Relaxed surfaces of CuAuSn (I4/mmm)

Miller indices refer to the conventional cell with roughly a = 4.2 Å, c = 13.0 Å. A slab's termination, or an adsorbate's site, needn't be the most stable one. Unless it was free, the lattice is the bulk crystal's, which may come from another functional.

A (001) slab with H added as an adsorbate (8 Au, 8 Cu, 1 H and 8 Sn atoms), relaxed in RPBE with the first 16 atoms held:
25
Lattice="4.2053 4.2053 0 -4.2053 4.2053 0 0 0 24.9527" pbc="T T F"
Sn 0 0 5.872
Sn 0 4.205 5.872
Au -2.103 2.103 6.236
Au 2.103 2.103 6.236
Cu 0 2.103 7.936
Cu -2.103 4.205 7.936
Cu 2.103 4.205 7.936
Cu 0 6.308 7.936
Au -2.103 2.103 9.708
Au 2.103 2.103 9.708
Sn 0 0 9.89
Sn 0 4.205 9.89
Sn -2.103 2.103 12.563
Sn 2.103 2.103 12.563
Au 0 0 12.745
Au 0 4.205 12.745
Cu -0.068 2.103 14.523
Cu -2.104 4.135 14.522
Cu 2.102 4.276 14.522
Cu 0.073 6.308 14.522
Au -0.003 4.206 16.179
Au 4.203 4.204 16.179
Sn 2.103 2.103 16.431
Sn -2.101 2.103 16.683
H 2.097 2.103 18.184

A (001) slab with H added as an adsorbate (8 Au, 8 Cu, 1 H and 8 Sn atoms), relaxed in RPBE with the first 16 atoms held:
25
Lattice="4.2053 4.2053 0 -4.2053 4.2053 0 0 0 24.9527" pbc="T T F"
Sn 0 0 5.872
Sn 0 4.205 5.872
Au -2.103 2.103 6.236
Au 2.103 2.103 6.236
Cu 0 2.103 7.936
Cu -2.103 4.205 7.936
Cu 2.103 4.205 7.936
Cu 0 6.308 7.936
Au -2.103 2.103 9.708
Au 2.103 2.103 9.708
Sn 0 0 9.89
Sn 0 4.205 9.89
Sn -2.103 2.103 12.563
Sn 2.103 2.103 12.563
Au 0 0 12.745
Au 0 4.205 12.745
Cu 0 1.947 14.548
Cu -2.258 4.205 14.548
Cu 2.257 4.206 14.548
Cu 0 6.462 14.548
Au -0.001 4.204 15.944
Sn 2.101 2.101 16.544
Sn 2.102 6.307 16.544
Au 4.201 4.201 16.624
H 0.005 0.005 18.25

A (001) slab with S added as an adsorbate (8 Au, 8 Cu, 1 S and 8 Sn atoms), relaxed in RPBE with the first 16 atoms held:
25
Lattice="4.2053 4.2053 0 -4.2053 4.2053 0 0 0 24.9527" pbc="T T F"
Sn 0 0 5.872
Sn 0 4.205 5.872
Au -2.103 2.103 6.236
Au 2.103 2.103 6.236
Cu 0 2.103 7.936
Cu -2.103 4.205 7.936
Cu 2.103 4.205 7.936
Cu 0 6.308 7.936
Au -2.103 2.103 9.708
Au 2.103 2.103 9.708
Sn 0 0 9.89
Sn 0 4.205 9.89
Sn -2.103 2.103 12.563
Sn 2.103 2.103 12.563
Au 0 0 12.745
Au 0 4.205 12.745
Cu -0.019 2.156 14.464
Cu 0 6.171 14.545
Cu -1.942 4.291 14.601
Cu 1.949 4.313 14.613
Au -4.196 4.198 16.012
Au 0.001 3.678 16.575
Sn -1.88 6.221 16.613
Sn 1.851 6.221 16.666
S -0.066 5.443 18.384

A (001) slab with S added as an adsorbate (8 Au, 8 Cu, 1 S and 8 Sn atoms), relaxed in RPBE with the first 16 atoms held:
25
Lattice="4.2053 4.2053 0 -4.2053 4.2053 0 0 0 24.9527" pbc="T T F"
Sn 0 0 5.872
Sn 0 4.205 5.872
Au -2.103 2.103 6.236
Au 2.103 2.103 6.236
Cu 0 2.103 7.936
Cu -2.103 4.205 7.936
Cu 2.103 4.205 7.936
Cu 0 6.308 7.936
Au -2.103 2.103 9.708
Au 2.103 2.103 9.708
Sn 0 0 9.89
Sn 0 4.205 9.89
Sn -2.103 2.103 12.563
Sn 2.103 2.103 12.563
Au 0 0 12.745
Au 0 4.205 12.745
Cu -2.177 4.06 14.55
Cu 2.23 4.189 14.543
Cu -0.015 6.435 14.543
Cu -0.148 2.027 14.553
Au 0.037 4.242 16.043
Sn -2.063 6.346 16.435
Au -4.023 4.379 16.493
Sn 2.048 6.25 16.747
S 3.21 3.231 18.36

A (001) slab with S added as an adsorbate (8 Au, 8 Cu, 1 S and 8 Sn atoms), relaxed in RPBE with the first 16 atoms held:
25
Lattice="4.2053 4.2053 0 -4.2053 4.2053 0 0 0 24.9527" pbc="T T F"
Sn 0 0 5.872
Sn 0 4.205 5.872
Au -2.103 2.103 6.236
Au 2.103 2.103 6.236
Cu 0 2.103 7.936
Cu -2.103 4.205 7.936
Cu 2.103 4.205 7.936
Cu 0 6.308 7.936
Au -2.103 2.103 9.708
Au 2.103 2.103 9.708
Sn 0 0 9.89
Sn 0 4.205 9.89
Sn -2.103 2.103 12.563
Sn 2.103 2.103 12.563
Au 0 0 12.745
Au 0 4.205 12.745
Cu 0 2.103 14.486
Cu 0 6.308 14.491
Cu -2.103 4.205 14.563
Cu 2.103 4.205 14.563
Au 0 0.064 16.277
Au 0 4.142 16.277
Sn -1.913 6.308 16.636
Sn 1.913 6.308 16.636
S 0 2.103 18.046

A (001) slab with S added as an adsorbate (8 Au, 8 Cu, 1 S and 8 Sn atoms), relaxed in RPBE with the first 16 atoms held:
25
Lattice="4.2053 4.2053 0 -4.2053 4.2053 0 0 0 24.9527" pbc="T T F"
Sn 0 0 5.872
Sn 0 4.205 5.872
Au -2.103 2.103 6.236
Au 2.103 2.103 6.236
Cu 0 2.103 7.936
Cu -2.103 4.205 7.936
Cu 2.103 4.205 7.936
Cu 0 6.308 7.936
Au -2.103 2.103 9.708
Au 2.103 2.103 9.708
Sn 0 0 9.89
Sn 0 4.205 9.89
Sn -2.103 2.103 12.563
Sn 2.103 2.103 12.563
Au 0 0 12.745
Au 0 4.205 12.745
Cu 0 2.297 14.568
Cu -1.909 4.205 14.568
Cu 1.909 4.205 14.568
Cu 0 6.114 14.568
Au 0 0 15.747
Au 0 4.205 16.542
Sn -2.103 2.103 17.127
Sn 2.103 2.103 17.127
S 0 0 18.129

A (001) slab (8 Au, 8 Cu and 8 Sn atoms), relaxed in RPBE with the first 16 atoms held:
24
Lattice="4.2053 4.2053 0 -4.2053 4.2053 0 0 0 24.9527" pbc="T T F"
Sn 0 0 5.872
Sn 0 4.205 5.872
Au -2.103 2.103 6.236
Au 2.103 2.103 6.236
Cu 0 2.103 7.936
Cu -2.103 4.205 7.936
Cu 2.103 4.205 7.936
Cu 0 6.308 7.936
Au -2.103 2.103 9.708
Au 2.103 2.103 9.708
Sn 0 0 9.89
Sn 0 4.205 9.89
Sn -2.103 2.103 12.563
Sn 2.103 2.103 12.563
Au 0 0 12.745
Au 0 4.205 12.745
Cu -0.002 2.093 14.518
Cu -2.113 4.203 14.518
Cu 2.111 4.206 14.516
Cu 0.001 6.317 14.516
Au 0 4.206 16.186
Au 4.203 4.203 16.222
Sn -2.102 2.103 16.62
Sn 2.099 2.1 16.616
